Relaxed point defects in SSeCd2 (Pna21)

Each is one defect in a periodic cell, named by the atoms that it adds and removes. Nearby atoms may have rearranged, and its site needn't be the most stable one. Unless it was free, the lattice is the bulk crystal's, which may come from another functional.

One S vacancy (Cd24S11Se12, charge +2), relaxed in r2SCAN:
47
Lattice="-7.3626 0 6.9204 0 -8.5005 6.9204 7.3626 8.5005 6.9204" pbc="T T T"
Cd 0.569 1.021 3.305
S -0.625 -1.133 3.562
Cd -0.978 -4.849 5.913
Cd -3.694 1.095 5.935
Cd 3.1 5.261 6.016
Cd -0.525 -1.095 6.149
Cd 3.049 1.129 6.137
Cd -0.655 3.229 6.164
S 0.58 1.087 6.84
S 4.285 3.203 6.892
Se 0.711 -3.258 7.004
Se -3.057 -1.162 6.968
Cd -3.152 -5.267 9.437
Cd 0.572 1.028 9.408
Cd 4.223 3.236 9.418
Cd 4.319 -1.11 9.494
Cd -3.083 3.286 9.521
Cd 0.69 5.328 9.53
Cd -6.673 -3.108 9.578
Cd -2.976 -1.137 9.633
Cd 4.362 7.368 9.575
Cd 0.707 -3.114 9.67
S -4.272 -3.193 10.345
Se 3.057 1.053 10.319
Se 6.732 3.207 10.326
S 3.097 5.314 10.341
Se -4.309 -7.461 10.358
Se -0.687 -5.252 10.4
S 3.12 -3.161 10.397
S -0.562 -1.043 10.366
Se -4.237 1.063 10.376
Se -0.597 3.186 10.387
Cd -0.904 6.967 12.691
Cd 3.034 5.25 12.849
Cd -4.218 -3.237 12.86
Cd -0.57 -0.974 12.91
Cd 2.952 1.118 12.934
Cd -0.665 3.063 13.034
Se 0.639 -3.138 13.823
Se -3.061 -1.067 13.786
S 4.186 3.177 13.824
S -3.077 -5.266 13.886
Se 4.252 -1.009 13.861
S 0.603 1.054 13.884
Se 0.616 5.271 13.86
Cd 0.548 1 16.419
S -0.608 -1.102 17.21

One S vacancy (Cd24S11Se12, charge -2), relaxed in r2SCAN:
47
Lattice="-7.3626 0 6.9204 0 -8.5005 6.9204 7.3626 8.5005 6.9204" pbc="T T T"
Cd 0.906 0.995 2.033
S -0.504 -0.895 3.377
Cd -0.498 -1.168 5.933
Cd -0.763 -6.003 6.021
Cd -0.68 2.997 6.002
Cd 3.084 5.283 6.012
Cd 3.068 1.111 6.194
Cd -4.823 1.081 6.711
Se 0.499 -3.5 6.827
Se -2.981 -1.007 6.902
S 0.614 0.969 6.925
S 4.289 3.229 6.944
Cd -6.692 -2.989 9.423
Cd -3.152 -5.364 9.542
Cd 0.655 -3.271 9.481
Cd 0.607 0.98 9.482
Cd -3.035 3.222 9.451
Cd 4.301 3.305 9.503
Cd -2.936 -1.13 9.56
Cd 4.384 -1.145 9.57
Cd 0.729 5.396 9.572
Cd 4.355 7.521 9.695
Se -0.561 -5.509 10.258
S -4.267 -3.185 10.348
Se 6.805 3.313 10.291
S 3.091 -3.217 10.364
S -0.499 -1.15 10.378
Se 3.111 1.064 10.388
Se -0.542 3.198 10.402
S 3.135 5.36 10.432
Se -4.14 1.045 10.504
Se -4.402 -7.431 10.704
Cd -4.346 -3.364 12.916
Cd -0.586 -1.037 12.946
Cd 6.68 -0.249 12.884
Cd 3.076 5.324 13.031
Cd 2.959 1.116 13.075
Cd -0.621 3.34 13.088
Se 0.526 5.677 13.686
S -3.071 -5.385 13.82
Se 0.576 -3.276 13.815
Se -3.098 -1.16 13.833
S 0.506 1.125 13.812
Se 4.218 -1.053 13.93
S 4.169 3.198 13.892
Cd 0.599 1.056 16.388
S -0.567 -1.06 17.25

One S vacancy (Cd24S11Se12, charge -1, atomic moments summing to 0.5 μB), relaxed in r2SCAN:
47
Lattice="-7.3626 0 6.9204 0 -8.5005 6.9204 7.3626 8.5005 6.9204" pbc="T T T"
Cd 0.796 0.982 2.07
S -0.522 -0.943 3.366
Cd -0.549 -1.106 5.936
Cd -0.705 3.037 6.026
Cd 3.12 5.309 6.023
Cd -0.628 -5.903 6.124
Cd 3.028 1.118 6.124
Cd -4.827 1.076 6.544
Se 0.503 -3.429 6.845
Se -3.051 -1.01 6.893
S 0.59 0.998 6.907
S 4.282 3.212 6.923
Cd -3.068 3.249 9.447
Cd -3.138 -5.353 9.539
Cd 0.66 -3.228 9.508
Cd -6.698 -3.071 9.497
Cd 0.581 0.995 9.465
Cd 4.282 3.275 9.485
Cd -2.963 -1.144 9.552
Cd 4.39 -1.116 9.585
Cd 0.697 5.421 9.596
Cd 4.345 7.486 9.666
Se -0.561 -5.477 10.269
S -4.267 -3.201 10.365
S 3.09 -3.188 10.373
S -0.538 -1.125 10.369
Se -4.228 1.045 10.401
Se 3.076 1.065 10.38
Se -0.578 3.209 10.381
Se 6.773 3.236 10.372
S 3.123 5.344 10.411
Se -4.395 -7.441 10.65
Cd -4.33 -3.312 12.934
Cd -0.58 -1.031 12.934
Cd 3.131 5.256 12.998
Cd 2.978 1.111 13.053
Cd -0.64 3.3 13.056
Se 0.589 5.581 13.746
S -3.134 -5.396 13.813
Se 0.599 -3.248 13.83
Se -3.089 -1.109 13.835
S 0.536 1.119 13.807
Se 4.33 -1.016 13.898
S 4.278 3.146 13.881
Cd 0.593 1.037 16.363
S -0.57 -1.025 17.346
Cd -0.495 -0.382 19.932

One Se vacancy (Cd24S12Se11, charge +2), relaxed in r2SCAN:
47
Lattice="-7.3626 0 6.9204 0 -8.5005 6.9204 7.3626 8.5005 6.9204" pbc="T T T"
Cd 0.591 1.032 2.517
S -0.598 -1.053 3.4
Cd -0.862 -0.524 5.791
Cd -0.989 -5.877 5.893
Cd -4.375 1.09 6.045
Cd 2.999 1.135 6.052
Cd 3.202 5.262 6.052
Cd -0.645 3.109 6.203
Se -3.098 -1.098 6.907
S 4.274 3.15 6.901
S 0.622 1.049 6.976
Cd -3.133 -5.272 9.442
Cd 4.234 3.245 9.431
Cd 0.596 1.029 9.539
Cd -3.093 3.224 9.506
Cd 0.671 5.381 9.5
Cd 4.333 7.379 9.498
Cd -6.67 -3.114 9.599
Cd -3.004 -1.097 9.55
Cd 4.378 -1.096 9.654
Se -4.29 -7.454 10.346
Se -4.309 1.045 10.35
Se 6.742 3.215 10.342
S 3.086 5.323 10.305
Se -0.666 -5.353 10.421
S -4.246 -3.178 10.359
S 3.141 -3.192 10.399
Cd 0.672 -3.137 10.355
S -0.625 -1.027 10.422
Se 3.081 1.068 10.39
Se -0.603 3.222 10.36
Cd -3.661 -3.255 12.762
Cd 3.078 5.243 12.82
Cd -0.527 7.396 12.923
Cd -0.641 -0.907 12.996
Cd 2.937 1.104 13.03
Cd -0.68 3.161 13.011
Se 0.624 -3.151 13.733
S -6.76 -7.467 13.824
Se 4.334 -1.015 13.791
S 4.21 3.193 13.83
S -3.102 -5.384 13.868
Se -3.128 -1.03 13.907
S 0.564 1.111 13.858
Se 0.659 5.272 13.883
Cd 0.578 1.005 16.39
S -0.56 -1.074 17.297

One Se vacancy (Cd24S12Se11, charge -2), relaxed in r2SCAN:
47
Lattice="-7.3626 0 6.9204 0 -8.5005 6.9204 7.3626 8.5005 6.9204" pbc="T T T"
Cd 0.517 1.133 2.466
S -0.534 -1.002 3.427
Cd -0.636 -1.786 5.991
Cd -0.654 2.951 6.017
Cd 3.155 5.261 6.045
Cd -0.735 -4.569 6.093
Cd 2.908 1.023 6.119
Cd -4.411 1.173 6.216
S 0.49 -7.069 6.825
S 0.466 0.756 6.813
S 4.233 3.111 6.914
Se -3.135 -1.029 6.99
Cd 1.018 -3.114 8.948
Cd 0.55 0.884 9.361
Cd 4.443 -1.111 9.54
Cd -3.05 3.223 9.46
Cd 4.285 3.222 9.472
Cd -3.122 -5.144 9.606
Cd -6.655 -3.105 9.562
Cd 0.703 5.336 9.571
Cd 4.414 7.418 9.602
Cd -3.055 -1.222 9.673
S -0.521 -1.268 10.223
Se -0.538 -5.111 10.289
Se 6.775 3.18 10.334
Se -4.264 -7.427 10.435
Se -4.317 1.049 10.362
Se 3.053 1.03 10.362
Se -0.542 3.109 10.373
S 3.131 5.321 10.394
S 3.257 -3.181 10.453
S -4.372 -3.181 10.709
Cd -0.532 -1.15 12.78
Cd 3.006 1.174 13.038
Cd -0.693 3.11 13.049
Cd 3.054 5.291 12.979
Cd -4.755 -3.212 13.558
S -3.055 -5.273 13.824
Se 0.633 -3.314 13.834
Se -3.003 -1.086 13.794
S 0.561 0.992 13.781
Se 0.525 5.383 13.805
Se 4.312 -1.007 13.855
S 4.194 3.228 13.939
Cd 0.635 1.023 16.349
S -0.503 -1.061 17.315
Cd -0.536 -0.777 19.882

One Se vacancy (Cd24S12Se11, charge -1, atomic moments summing to 0.5 μB), relaxed in r2SCAN:
47
Lattice="-7.3626 0 6.9204 0 -8.5005 6.9204 7.3626 8.5005 6.9204" pbc="T T T"
Cd 0.533 1.061 2.52
S -0.549 -1.059 3.5
Cd -0.694 3.021 6.034
Cd 3.119 5.263 5.978
Cd -0.474 -1.635 6.093
Cd 2.927 1.067 6.13
Cd -0.567 -4.726 6.193
Cd -4.349 1.097 6.183
S 0.472 0.825 6.834
S 4.24 3.15 6.91
Se -3.019 -1.09 6.979
Cd 0.887 -3.141 9.016
Cd 0.552 0.928 9.395
Cd -3.079 3.215 9.443
Cd -6.672 -3.115 9.53
Cd 4.4 -1.092 9.537
Cd 4.279 3.247 9.476
Cd -3.135 -5.171 9.578
Cd 0.685 5.36 9.565
Cd 4.409 7.397 9.592
Cd -3.043 -1.213 9.671
S -0.526 -1.232 10.248
Se -0.556 -5.163 10.28
Se -4.273 -7.442 10.411
S 3.157 -3.181 10.356
Se -4.309 1.038 10.372
Se 3.049 1.057 10.375
Se -0.582 3.144 10.359
Se 6.762 3.22 10.414
S 3.107 5.328 10.388
S -4.374 -3.19 10.654
Cd -0.561 -1.112 12.818
Cd -0.688 3.118 13.031
Cd 3.088 5.272 12.96
Cd 3.037 1.184 13.055
Cd -4.775 -3.223 13.371
S -6.804 -7.159 13.792
S -3.132 -5.267 13.805
Se 0.618 -3.284 13.824
Se -3.077 -1.109 13.79
Se 4.31 -1.031 13.839
S 0.573 1.021 13.802
Se 0.563 5.374 13.792
S 4.306 3.244 13.911
Cd 0.6 1.049 16.378
S -0.547 -1.048 17.299
Cd -0.548 -0.813 19.862

One interstitial S atom (Cd24S13Se12, charge -2), loosely relaxed in r2SCAN:
49
Lattice="-7.3626 0 6.9204 0 -8.5005 6.9204 7.3626 8.5005 6.9204" pbc="T T T"
Cd 0.209 0.968 2.378
S -0.666 -1.121 3.517
Cd 3.179 1.078 5.895
Cd -0.726 -5.381 6.005
Cd 3.095 5.276 5.997
Cd -0.504 -0.975 6.105
Cd -4.348 1.092 6.193
Cd -0.602 3.085 6.16
Se 0.664 -3.292 6.777
Se -3.022 -1.053 6.991
S 0.712 1.073 6.956
S 4.216 3.247 6.964
Cd 0.757 5.698 9.314
Cd 0.904 -3.444 9.422
Cd -3.161 -5.149 9.459
Cd -6.675 -3.082 9.545
Cd 4.123 3.252 9.472
Cd 4.285 -1.145 9.603
Cd 0.389 1.01 9.581
Cd -2.931 3.005 9.606
Cd 4.327 7.436 9.578
Cd -2.881 -0.915 9.738
S -0.346 -1.417 10.066
Se -4.732 1.051 10.119
Se -0.358 3.552 10.153
Se 6.662 3.27 10.301
Se -4.287 -7.375 10.429
Se -0.71 -5.333 10.392
S 3.244 -3.338 10.386
S -4.263 -3.072 10.37
Se 2.994 1.044 10.403
S 3.075 5.4 10.383
S -1.85 1.024 11.476
Cd -0.635 -0.867 12.69
Cd -0.744 2.982 12.829
Cd -4.169 -3.337 12.919
Cd 3.075 5.336 12.937
Cd -0.564 7.376 12.874
Cd 3.034 1.147 13.04
Se 0.572 -3.066 13.625
S -6.855 -7.467 13.69
Se 4.324 -1.039 13.839
S 4.263 3.243 13.827
Se 0.581 5.206 13.814
S -3.027 -5.391 13.901
Se -3.106 -1.17 13.92
S 0.689 1.082 13.921
Cd 0.59 1.116 16.422
S -0.622 -0.941 17.271

One interstitial S atom (Cd24S13Se12, charge -1, atomic moments summing to 0.7 μB), relaxed in r2SCAN:
49
Lattice="-7.3626 0 6.9204 0 -8.5005 6.9204 7.3626 8.5005 6.9204" pbc="T T T"
Cd 0.307 0.938 2.405
S -0.655 -1.153 3.453
Cd 3.158 1.196 5.932
Cd -0.518 -0.995 6.005
Cd 3.018 5.307 5.984
Cd -0.682 -5.355 6.053
Cd -0.641 3.121 6.148
Cd -4.355 1.099 6.169
Se 0.674 -3.236 6.819
S 0.691 1.07 6.827
Se -3.018 -1.061 6.912
S 4.137 3.326 7.052
Cd 0.568 0.941 9.39
Cd 0.761 5.596 9.35
Cd -3.125 -5.231 9.458
Cd 0.805 -3.339 9.467
Cd 4.331 -1.172 9.521
Cd -3.027 3.047 9.54
Cd 4.13 3.238 9.546
Cd -6.689 -3.16 9.56
Cd -2.949 -1.054 9.595
Cd 4.319 7.387 9.564
S -0.458 -1.288 10.145
Se -0.4 3.345 10.087
Se -4.611 0.956 10.158
S -4.268 -3.156 10.341
Se 6.676 3.204 10.34
Se -4.267 -7.426 10.429
Se -0.659 -5.351 10.379
S 3.191 -3.302 10.36
Se 3.043 0.987 10.405
S 3.052 5.37 10.413
S -1.776 1.359 11.572
Cd -0.611 -0.745 12.713
Cd -4.181 -3.293 12.891
Cd -0.603 7.419 12.888
Cd 3.093 5.29 12.953
Cd 3.049 1.137 13.051
Cd -0.736 3.086 13.103
S -6.834 -7.463 13.719
Se 0.502 -3.038 13.661
Se -3.085 -1.078 13.807
Se 4.299 -1.057 13.837
S 4.289 3.22 13.83
Se 0.595 5.26 13.818
S -3.067 -5.358 13.862
S 0.725 1.094 13.981
Cd 0.602 1.037 16.48
S -0.618 -1.04 17.278

One interstitial Se atom (Cd24S12Se13, charge -2), loosely relaxed in r2SCAN:
49
Lattice="-7.3626 0 6.9204 0 -8.5005 6.9204 7.3626 8.5005 6.9204" pbc="T T T"
Cd 0.177 0.972 2.363
S -0.679 -1.111 3.528
Cd 3.109 1.073 5.903
Cd -0.736 -5.37 5.988
Cd 3.114 5.262 5.997
Cd -0.509 -0.988 6.112
Cd -4.365 1.093 6.204
Cd -0.617 3.082 6.153
Se 0.668 -3.299 6.771
Se -3.026 -1.051 6.986
S 0.693 1.07 6.961
S 4.221 3.235 6.97
Cd 0.771 5.725 9.335
Cd 0.92 -3.471 9.413
Cd -3.169 -5.153 9.462
Cd 4.114 3.256 9.47
Cd -6.68 -3.06 9.565
Cd 4.287 -1.164 9.593
Cd 0.425 1.003 9.581
Cd -2.928 3.002 9.599
Cd 4.323 7.443 9.577
Cd -2.892 -0.949 9.711
S -0.322 -1.446 10.049
Se -4.773 1.04 10.097
Se -0.331 3.576 10.155
Se 6.658 3.285 10.289
Se -4.29 -7.374 10.439
Se -0.723 -5.33 10.395
S 3.256 -3.35 10.388
S -4.268 -3.079 10.376
Se 3.012 1.037 10.407
S 3.088 5.406 10.392
Se -1.855 1.026 11.448
Cd -0.587 -0.929 12.696
Cd -4.163 -3.335 12.927
Cd -0.704 3.044 12.858
Cd 3.081 5.333 12.938
Cd -0.578 7.395 12.859
Cd 3.031 1.147 13.046
Se 0.595 -3.096 13.644
S -6.872 -7.454 13.68
Se 4.319 -1.041 13.841
S 4.261 3.243 13.831
Se 0.591 5.247 13.832
S -3.032 -5.396 13.905
Se -3.099 -1.171 13.916
S 0.689 1.083 13.921
Cd 0.595 1.138 16.42
S -0.623 -0.917 17.263

One interstitial Se atom (Cd24S12Se13, charge -1, atomic moments summing to 0.7 μB), relaxed in r2SCAN:
49
Lattice="-7.3626 0 6.9204 0 -8.5005 6.9204 7.3626 8.5005 6.9204" pbc="T T T"
Cd 0.225 0.904 2.407
S -0.687 -1.171 3.5
Cd -0.704 -5.369 6.033
Cd 3.06 1.162 5.952
Cd 3.063 5.287 5.984
Cd -0.528 -1.015 6.057
Cd -0.642 3.111 6.143
Cd -4.367 1.1 6.17
Se 0.673 -3.267 6.811
Se -3.03 -1.046 6.947
S 0.65 1.063 6.906
S 4.185 3.28 7.005
Cd 0.811 5.663 9.361
Cd -3.133 -5.21 9.461
Cd 0.857 -3.408 9.453
Cd 4.33 -1.158 9.525
Cd 0.54 0.949 9.478
Cd -2.997 3.055 9.542
Cd 4.145 3.251 9.507
Cd -6.673 -3.129 9.577
Cd -2.931 -1.019 9.633
Cd 4.312 7.413 9.562
S -0.403 -1.375 10.131
Se -4.705 0.959 10.162
Se -0.322 3.447 10.162
Se 6.68 3.227 10.325
Se -4.29 -7.407 10.423
Se -0.676 -5.364 10.388
S 3.23 -3.307 10.363
S -4.257 -3.136 10.36
Se 3.053 1.007 10.396
S 3.091 5.378 10.418
Se -1.837 1.272 11.409
Cd -0.591 -0.846 12.71
Cd -4.176 -3.299 12.907
Cd -0.6 7.433 12.869
Cd 3.033 1.142 13.04
Cd -0.701 3.132 13.013
Cd 3.097 5.306 12.962
S -6.847 -7.457 13.726
Se 0.549 -3.078 13.679
Se -3.084 -1.083 13.814
Se 4.298 -1.048 13.833
S 4.275 3.221 13.832
Se 0.603 5.295 13.84
S -3.059 -5.37 13.883
S 0.68 1.1 13.913
Cd 0.592 1.078 16.423
S -0.61 -0.995 17.26

S in place of one Cd atom (Cd23S13Se12, charge +2), relaxed in r2SCAN:
48
Lattice="-7.3626 0 6.9204 0 -8.5005 6.9204 7.3626 8.5005 6.9204" pbc="T T T"
S 0.631 1.24 2.454
S -0.574 -1.137 3.478
Cd -0.577 -1.041 5.987
Cd 3.121 5.278 6.023
Cd -0.786 -5.175 6.116
Cd -4.07 1.129 6.124
Cd 2.965 1.154 6.123
Cd -0.578 3.105 6.109
Se 0.677 -3.183 6.925
Se -3.075 -1.127 6.915
S 0.569 1.026 6.91
S 4.268 3.186 6.893
S 0.694 -7.202 7.382
Cd -3.198 -5.338 9.446
Cd 4.242 3.218 9.446
Cd -3.07 3.375 9.415
Cd -3.072 -1.153 9.545
Cd 4.366 -1.067 9.51
Cd 0.548 1.003 9.467
Cd 0.667 5.317 9.522
Cd -6.71 -3.199 9.637
Cd 0.748 -2.981 9.553
Cd 4.396 7.325 9.638
Se -0.525 -5.31 10.267
Se 3.036 1.046 10.349
Se -4.375 1.167 10.286
S 3.069 5.28 10.348
Se -4.307 -7.498 10.445
S -4.255 -3.233 10.361
S 3.12 -3.122 10.388
S -0.672 -1.053 10.373
Se 6.724 3.118 10.431
Se -0.642 3.171 10.392
Cd -0.784 7.11 12.824
Cd -4.217 -3.199 12.891
Cd -0.568 -0.987 12.923
Cd 3.071 5.216 12.868
Cd 2.981 1.101 12.977
Cd -0.67 3.084 13.05
S -3.011 -5.25 13.793
Se 0.618 -3.19 13.782
Se -3.068 -1.004 13.776
S 4.227 3.157 13.848
Se 4.271 -1.024 13.902
S 0.604 1.05 13.869
Se 0.642 5.246 13.896
Cd 0.584 0.983 16.403
S -0.581 -1.105 17.275

Cd in place of one S atom (Cd25S11Se12, charge +4), relaxed in r2SCAN:
48
Lattice="-7.3626 0 6.9204 0 -8.5005 6.9204 7.3626 8.5005 6.9204" pbc="T T T"
Cd 0.582 1.009 3.391
S -0.638 -1.146 3.637
Cd -3.548 1.099 6.024
Cd -1.042 -4.736 6.061
Cd 3.05 5.25 6.066
Cd -0.503 -1.079 6.234
Cd 3.069 1.132 6.198
Cd -0.628 3.257 6.245
S 0.596 1.107 6.86
S 4.294 3.23 6.944
Se 0.752 -3.25 7.025
Se -3.062 -1.194 6.971
Cd 0.552 1.051 9.423
Cd 4.204 3.209 9.445
Cd -3.127 -5.206 9.522
Cd 4.324 -1.138 9.54
Cd -3.141 3.287 9.524
Cd -3.014 -1.102 9.631
Cd 0.741 5.375 9.58
Cd 0.728 -3.163 9.692
Cd -6.652 -3.072 9.678
Cd 4.379 7.302 9.662
S -0.573 -1.074 10.233
Se 3.07 1.03 10.269
Se -0.619 3.261 10.287
Se -4.402 -7.472 10.389
S -4.271 -3.167 10.391
Se -4.228 1.073 10.44
Se 6.792 3.087 10.422
S 3.119 5.271 10.415
Se -0.69 -5.27 10.473
S 3.135 -3.153 10.461
Cd -0.642 -1.079 12.728
Cd 3.084 1.133 12.845
Cd -4.183 -3.187 12.895
Cd -0.761 3.162 12.884
Cd 3.004 5.229 12.913
Cd -0.988 6.856 12.908
S 0.59 1.072 13.388
S -3.073 -5.231 13.895
Se 0.615 -3.067 13.891
Se -3.009 -1.046 13.854
S 4.151 3.165 13.907
Se 4.173 -0.994 13.957
Se 0.608 5.198 13.963
Cd 0.439 0.899 15.742
S -0.521 -0.959 17.389
Cd 0.637 1.064 18.554

Cd in place of one S atom (Cd25S11Se12, charge -2), relaxed in r2SCAN:
48
Lattice="-7.3626 0 6.9204 0 -8.5005 6.9204 7.3626 8.5005 6.9204" pbc="T T T"
Cd 0.315 0.784 2.789
S -0.704 -1.322 3.776
Cd -0.97 -5.982 5.786
Cd 3.095 5.194 5.933
Cd 3.105 1.092 6.196
Cd -0.471 3.093 6.232
Cd -0.469 -1.385 6.314
Se 0.6 -3.727 6.899
S 4.3 3.213 6.938
Se -2.959 -0.954 6.954
S 0.661 0.916 6.958
Cd -3.051 -5.156 9.365
Cd -6.664 -2.987 9.398
Cd 0.676 -3.285 9.515
Cd 4.384 -1.128 9.549
Cd 0.609 0.989 9.507
Cd -3.115 3.163 9.481
Cd 4.259 3.276 9.488
Cd -3.02 -1.026 9.597
Cd 0.67 5.379 9.607
Cd 4.407 7.327 9.558
Se -4.203 -7.419 10.105
Se 6.801 3.277 10.158
S 3.104 -3.205 10.327
S -4.282 -3.138 10.347
S -0.542 -1.145 10.326
Se 3.106 1.051 10.414
Se -0.599 3.182 10.402
S 3.073 5.319 10.412
Se -0.676 -5.303 10.529
Se -4.321 1.071 10.514
Cd -4.153 -7.164 12.772
Cd 6.438 -0.309 12.848
Cd -4.299 -3.379 12.904
Cd -0.599 -1.031 12.875
Cd 3.029 5.477 12.979
Cd 2.919 1.15 13.111
Cd -0.612 3.369 13.078
S 4.115 3.311 13.747
Se 0.479 5.724 13.686
Se -3.08 -1.163 13.824
Se 4.106 -1.109 13.841
S 0.462 1.131 13.758
S -2.84 -5.207 13.895
Se 0.672 -3.139 13.872
Cd -6.328 -7.322 14.169
Cd 0.588 1.02 16.331
S -0.578 -1.047 17.261

Cd in place of one S atom (Cd25S11Se12, charge -4), relaxed in r2SCAN:
48
Lattice="-7.3626 0 6.9204 0 -8.5005 6.9204 7.3626 8.5005 6.9204" pbc="T T T"
Cd 0.085 0.943 1.723
S -0.558 -1.053 3.403
Cd -0.421 -0.913 5.904
Cd 2.982 1.062 5.868
Cd -0.531 3.248 6.017
Cd 3.121 5.157 5.956
Cd -3.938 1.061 6.062
Cd -0.866 -5.266 6.621
S 0.636 1.166 6.937
S 4.22 3.073 6.902
Se 0.703 -3.005 6.976
Se -2.826 -1.186 6.982
Cd -3.042 -5.137 9.439
Cd 4.427 7.227 9.448
Cd 0.568 1.01 9.472
Cd -3.164 3.12 9.505
Cd 4.296 3.221 9.474
Cd 0.64 -3.07 9.611
Cd 4.377 -1.131 9.57
Cd -3.083 -1.008 9.637
Cd 0.557 5.354 9.639
Cd -6.745 -3.215 9.651
Se -3.972 -7.479 10.17
Se -4.643 1.042 10.152
Se -0.55 -5.31 10.328
S 3.086 -3.221 10.343
S 3.022 5.294 10.349
S -4.285 -3.151 10.424
Se 3.036 1.034 10.426
S -0.637 -1.016 10.468
Se -0.671 3.123 10.478
Se 6.669 3.209 10.578
Cd 2.936 5.463 12.889
Cd -6.498 -7.156 12.99
Cd -4.221 -3.355 12.979
Cd -0.569 -0.976 13.032
Cd 2.961 1.102 13.127
Cd -0.674 2.944 13.156
Cd -0.469 7.534 13.227
Se 4.22 -1.145 13.736
Se -3.094 -1.054 13.815
S 3.958 3.336 13.83
S -2.842 -5.257 13.902
Se 0.683 -3.141 13.898
Se 0.523 5.144 13.918
S 0.608 0.98 14.125
Cd 0.711 0.999 16.847
S -0.648 -1.128 17.42

Cd in place of one S atom (Cd25S11Se12, charge +3, atomic moments summing to 0.5 μB), relaxed in r2SCAN:
48
Lattice="-7.3626 0 6.9204 0 -8.5005 6.9204 7.3626 8.5005 6.9204" pbc="T T T"
Cd 0.572 1.012 3.331
S -0.64 -1.144 3.581
Cd -3.793 1.102 6.044
Cd 3.09 5.258 6.039
Cd -0.921 -4.973 6.068
Cd -0.539 -1.083 6.17
Cd 3.066 1.126 6.178
Cd -0.64 3.225 6.215
S 0.593 1.082 6.85
S 4.293 3.218 6.928
Se 0.708 -3.249 7.001
Se -3.071 -1.159 6.966
Cd 0.56 1.036 9.416
Cd 4.217 3.224 9.444
Cd -3.148 -5.236 9.5
Cd 4.353 -1.123 9.546
Cd -3.126 3.288 9.513
Cd -6.667 -3.104 9.623
Cd -3.01 -1.122 9.626
Cd 0.712 5.386 9.57
Cd 4.351 7.343 9.634
Cd 0.717 -3.148 9.664
S -0.577 -1.067 10.277
Se 3.066 1.039 10.288
Se -0.612 3.238 10.299
Se -4.427 -7.462 10.359
Se -0.695 -5.265 10.444
S -4.281 -3.18 10.384
S 3.125 -3.151 10.428
Se -4.235 1.068 10.416
Se 6.783 3.104 10.365
S 3.109 5.29 10.39
Cd -0.614 -1.057 12.792
Cd -4.21 -3.203 12.901
Cd 3.037 1.121 12.884
Cd -0.733 3.162 12.911
Cd 3.062 5.228 12.899
Cd -0.833 7.088 12.922
S 0.579 1.077 13.532
Se -3.026 -1.059 13.842
S -3.081 -5.254 13.881
Se 0.635 -3.109 13.865
Se 4.221 -1.005 13.918
S 4.188 3.155 13.882
Se 0.633 5.238 13.902
Cd 0.491 0.966 15.934
S -0.534 -0.977 17.326
Cd 0.626 1.081 18.898

Cd in place of one S atom (Cd25S11Se12, charge -1, atomic moments summing to 0.5 μB), relaxed in r2SCAN:
48
Lattice="-7.3626 0 6.9204 0 -8.5005 6.9204 7.3626 8.5005 6.9204" pbc="T T T"
Cd 0.646 0.934 2.898
S -0.611 -1.152 3.631
Cd 3.089 5.236 5.957
Cd -4.011 1.131 6.066
Cd -0.418 -1.346 6.164
Cd -0.515 3.099 6.191
Cd 3.094 1.09 6.266
Se 0.554 -3.702 6.88
S 0.632 0.927 6.933
S 4.284 3.228 6.927
Se -2.903 -1.113 6.975
Cd -3.105 -5.254 9.422
Cd -6.665 -2.989 9.376
Cd 0.679 -3.261 9.496
Cd 4.347 -1.14 9.524
Cd 0.6 0.99 9.49
Cd -3.067 3.213 9.491
Cd 4.241 3.291 9.467
Cd -2.968 -1.118 9.625
Cd 0.7 5.378 9.593
Cd 4.399 7.401 9.581
Se 6.776 3.307 10.175
Se -4.291 -7.44 10.313
S -4.292 -3.181 10.343
S 3.094 -3.21 10.342
S -0.51 -1.144 10.347
Se 3.103 1.057 10.387
Se -0.563 3.193 10.404
S 3.103 5.351 10.403
Se -0.666 -5.32 10.481
Se -4.142 1.052 10.564
Cd 6.426 -0.304 12.729
Cd 6.268 2.571 12.696
Cd -4.344 -3.388 12.896
Cd -0.61 -1.029 12.896
Cd 2.968 5.401 12.96
Cd 2.865 1.114 13.065
Cd -0.63 3.374 13.076
Se 0.453 5.743 13.672
Se -3.104 -1.191 13.807
S 0.436 1.138 13.774
S 4.04 3.257 13.799
S -2.898 -5.248 13.885
Se 0.651 -3.158 13.861
Se 4.139 -1.07 13.858
Cd -6.422 -7.234 14.108
Cd 0.55 1.044 16.332
S -0.601 -1.054 17.2

Cd in place of one S atom (Cd25S11Se12, charge -3, atomic moments summing to 0.5 μB), relaxed in r2SCAN:
48
Lattice="-7.3626 0 6.9204 0 -8.5005 6.9204 7.3626 8.5005 6.9204" pbc="T T T"
Cd 0.018 0.961 1.736
S -0.577 -1.073 3.415
Cd -0.51 -0.87 5.915
Cd -3.955 1.062 5.876
Cd 2.959 1.075 5.918
Cd 3.136 5.167 5.968
Cd -0.6 3.26 6.054
Cd -0.72 -5.166 6.732
S 0.603 1.182 6.936
S 4.223 3.075 6.926
Se 0.714 -2.896 7.019
Se -2.92 -1.133 6.974
Cd -3.056 -5.106 9.436
Cd 4.427 7.206 9.43
Cd 0.57 1.015 9.469
Cd -3.18 3.111 9.505
Cd 4.319 3.192 9.51
Cd 4.387 -1.124 9.595
Cd -3.096 -0.989 9.646
Cd 0.585 5.361 9.619
Cd -6.75 -3.24 9.702
Cd 0.647 -3.063 9.657
Se -4.009 -7.48 10.068
Se -4.652 1.049 10.199
Se -0.58 -5.288 10.362
S 3.098 -3.221 10.35
S -4.288 -3.136 10.441
Se 3.031 1.025 10.438
Se -0.678 3.141 10.441
S 3.039 5.275 10.35
S -0.652 -1.004 10.456
Se 6.696 3.15 10.632
Cd 2.972 5.403 12.893
Cd -6.541 -7.184 12.956
Cd -4.23 -3.323 12.99
Cd -0.579 -0.99 13.013
Cd 3.016 1.099 13.14
Cd -0.7 2.943 13.104
Cd -0.367 7.438 13.272
Se 4.292 -1.156 13.716
Se -3.089 -1.04 13.834
S 4.083 3.321 13.815
S -2.942 -5.303 13.883
Se 0.679 -3.145 13.884
S 0.622 0.984 14.045
Se 0.576 5.058 13.965
Cd 0.678 0.982 16.701
S -0.623 -1.129 17.421
